Relaxed point defects in Cu2BeSiTe4 (I-4)

Each is one defect in a periodic cell, named by the atoms that it adds and removes. Nearby atoms may have rearranged, and its site needn't be the most stable one. Unless it was free, the lattice is the bulk crystal's, which may come from another functional.

One Te vacancy (Be8Cu16Si8Te31), relaxed in r2SCAN:
63
Lattice="-11.7841 0 0 0 -11.7841 0 17.6762 17.6762 11.5376" pbc="T T T"
Si -2.927 -8.853 0.003
Cu -5.994 -6.021 0.029
Si -2.974 -2.969 0.013
Si -8.842 -2.949 0.011
Te -7.624 -7.532 1.394
Te -1.527 -7.268 1.437
Te -1.542 -1.425 1.405
Te -4.431 -4.503 1.472
Te 1.519 -4.476 1.476
Te -7.384 -1.408 1.456
Te -4.366 1.434 1.491
Be 2.945 -5.971 2.81
Cu -0.085 -2.986 2.792
Be -2.969 -0.082 2.833
Cu -5.957 2.945 2.812
Be -2.979 -5.89 2.873
Cu -5.896 -2.95 2.88
Be 3.225 -0.384 3.24
Cu -0.322 3.197 3.165
Te 4.363 -4.521 4.22
Te -1.533 1.335 4.248
Te -4.418 4.439 4.227
Te -1.521 -4.487 4.277
Te 1.431 -1.499 4.254
Te -4.389 -1.442 4.29
Te 4.391 1.406 4.3
Te 1.529 4.449 4.289
Cu 2.938 -2.995 5.727
Cu -2.945 2.933 5.713
Si 5.899 5.893 5.738
Si 0.015 -0.001 5.787
Si 5.916 -0.003 5.811
Cu 2.954 2.933 5.799
Si -0.004 5.875 5.786
Cu 8.847 8.827 5.778
Te 10.335 4.355 7.244
Te 7.304 7.398 7.25
Te 4.432 10.261 7.223
Te 1.425 1.508 7.281
Te 7.325 1.558 7.279
Te 4.482 4.399 7.258
Te 1.452 7.381 7.281
Te 10.376 10.274 7.259
Be 11.795 8.832 8.65
Be 5.882 8.893 8.624
Cu 8.873 11.822 8.625
Be 5.895 3.023 8.701
Be 11.774 2.96 8.662
Cu 3.023 5.914 8.718
Cu 8.836 5.888 8.653
Cu 2.956 11.774 8.664
Te 13.23 4.374 10.039
Te 10.34 7.446 10.002
Te 7.361 10.276 9.956
Te 4.457 13.327 10.032
Te 4.586 7.427 10.129
Te 13.231 10.243 10.051
Te 10.359 13.309 10.067
Te 7.329 4.469 10.168
Cu 6.887 6.851 11.326
Cu 11.796 5.949 11.478
Si 8.487 8.509 11.485
Cu 5.933 11.778 11.456
